Relaxed structures from a DFT study of these cases:
- Co (P63/mmc)
- pseudomorphic Co on bare MgO(100)

They can include metastable forms and reference structures, such as a clean host or a free molecule. Learned potentials proposed many of the starting structures, and made any amorphous part.

Whole layers (CoMg3O3, net moment 2.1 μB), relaxed in r2SCAN+rVV10 with the first 2 atoms held:
7
Lattice="2.9664 0 0 0 2.9664 0 0 0 26.2" pbc="T T F"
O 0 0 2
Mg 1.483 1.483 2.04
Mg 0 0 4.113
O 1.483 1.483 4.126
O 0 0 6.202
Mg 1.483 1.483 6.247
Co 0 0 8.355

Whole layers (CoMg3O3, net moment 2.3 μB), relaxed in r2SCAN+rVV10 with the first 2 atoms held:
7
Lattice="2.9664 0 0 0 2.9664 0 0 0 26.2" pbc="T T F"
O 0 0 2
Mg 1.483 1.483 2.04
Mg 0 0 4.12
O 1.483 1.483 4.122
O 0 0 6.237
Mg 1.483 1.483 6.211
Co 1.483 1.483 9.454

Whole layers (CoMg3O3, net moment 2.2 μB), relaxed in r2SCAN+rVV10 with the first 2 atoms held:
7
Lattice="2.9664 0 0 0 2.9664 0 0 0 26.2" pbc="T T F"
O 0 0 2
Mg 1.483 1.483 2.04
Mg 0 0 4.118
O 1.483 1.483 4.124
O 0 0 6.232
Mg 1.483 1.483 6.221
Co 1.483 0 8.811

Whole layers (CoMg3O3, net moment 2.1 μB), relaxed in PBEsol with the first 2 atoms held:
7
Lattice="2.9664 0 0 0 2.9664 0 0 0 26.2" pbc="T T F"
O 0 0 2
Mg 1.483 1.483 2.04
Mg 0 0 4.125
O 1.483 1.483 4.143
O 0 0 6.224
Mg 1.483 1.483 6.296
Co 0 0 8.28

Whole layers (CoMg3O3, net moment 2.1 μB), relaxed in rev-vdW-DF2 with the first 2 atoms held:
7
Lattice="2.9664 0 0 0 2.9664 0 0 0 26.2" pbc="T T F"
O 0 0 2
Mg 1.483 1.483 2.04
Mg 0 0 4.142
O 1.483 1.483 4.158
O 0 0 6.257
Mg 1.483 1.483 6.321
Co 0 0 8.368

Whole layers (Co2Mg3O3, net moment 3.9 μB), relaxed in r2SCAN+rVV10 with the first 2 atoms held:
8
Lattice="2.9664 0 0 0 2.9664 0 0 0 26.2" pbc="T T F"
O 0 0 2
Mg 1.483 1.483 2.04
Mg 0 0 4.112
O 1.483 1.483 4.127
O 0 0 6.193
Mg 1.483 1.483 6.254
Co 0 0 8.28
Co 1.483 1.483 9.288

Whole layers (Co2Mg3O3, net moment 4.1 μB), relaxed in r2SCAN+rVV10 with the first 2 atoms held:
8
Lattice="2.9664 0 0 0 2.9664 0 0 0 26.2" pbc="T T F"
O 0 0 2
Mg 1.483 1.483 2.04
Mg 0 0 4.118
O 1.483 1.483 4.124
O 0 0 6.232
Mg 1.483 1.483 6.222
Co 1.483 0 8.841
Co 0 1.483 9.823

Whole layers (Co2Mg3O3, net moment 4.2 μB), relaxed in r2SCAN+rVV10 with the first 2 atoms held:
8
Lattice="2.9664 0 0 0 2.9664 0 0 0 26.2" pbc="T T F"
O 0 0 2
Mg 1.483 1.483 2.04
Mg 0 0 4.121
O 1.483 1.483 4.122
O 0 0 6.239
Mg 1.483 1.483 6.209
Co 1.483 1.483 9.735
Co 0 0 10.709

Whole layers (Co2Mg3O3, net moment 3.7 μB), relaxed in PBEsol with the first 2 atoms held:
8
Lattice="2.9664 0 0 0 2.9664 0 0 0 26.2" pbc="T T F"
O 0 0 2
Mg 1.483 1.483 2.04
Mg 0 0 4.124
O 1.483 1.483 4.142
O 0 0 6.215
Mg 1.483 1.483 6.294
Co 0 0 8.267
Co 1.483 1.483 9.274

Whole layers (Co2Mg3O3, net moment 3.7 μB), relaxed in rev-vdW-DF2 with the first 2 atoms held:
8
Lattice="2.9664 0 0 0 2.9664 0 0 0 26.2" pbc="T T F"
O 0 0 2
Mg 1.483 1.483 2.04
Mg 0 0 4.14
O 1.483 1.483 4.157
O 0 0 6.247
Mg 1.483 1.483 6.321
Co 0 0 8.34
Co 1.483 1.483 9.375

Whole layers (Co3Mg3O3, net moment 5.8 μB), relaxed in r2SCAN+rVV10 with the first 2 atoms held:
9
Lattice="2.9664 0 0 0 2.9664 0 0 0 26.2" pbc="T T F"
O 0 0 2
Mg 1.483 1.483 2.04
Mg 0 0 4.112
O 1.483 1.483 4.129
O 2.965 0.001 6.194
Mg 1.484 1.482 6.257
Co 0.012 2.954 8.278
Co 1.469 1.496 9.503
Co 2.927 0.037 10.761

Whole layers (Co3Mg3O3, net moment 5.2 μB), relaxed in PBEsol with the first 2 atoms held:
9
Lattice="2.9664 0 0 0 2.9664 0 0 0 26.2" pbc="T T F"
O 0 0 2
Mg 1.483 1.483 2.04
Mg 0 0 4.124
O 1.483 1.483 4.144
O 0 0 6.216
Mg 1.483 1.483 6.3
Co 2.965 0.002 8.242
Co 1.482 1.484 9.501
Co 2.965 0.001 10.551

Whole layers (Co3Mg3O3, net moment 5.3 μB), relaxed in rev-vdW-DF2 with the first 2 atoms held:
9
Lattice="2.9664 0 0 0 2.9664 0 0 0 26.2" pbc="T T F"
O 0 0 2
Mg 1.483 1.483 2.04
Mg 2.965 0.001 4.141
O 1.482 1.485 4.159
O 2.964 0.003 6.249
Mg 1.48 1.486 6.326
Co 2.96 0.007 8.318
Co 1.476 1.49 9.598
Co 2.959 0.007 10.685

Whole layers (Co3Mg3O3, net moment 5.8 μB), relaxed in r2SCAN+rVV10 with the first 2 atoms held:
9
Lattice="2.9664 0 0 0 2.9664 0 0 0 26.2" pbc="T T F"
O 0 0 2
Mg 1.483 1.483 2.04
Mg 0 0 4.112
O 1.483 1.483 4.128
O 0.001 2.965 6.193
Mg 1.482 1.484 6.257
Co 2.953 0.014 8.277
Co 1.495 1.471 9.502
Co 0.035 2.927 10.758
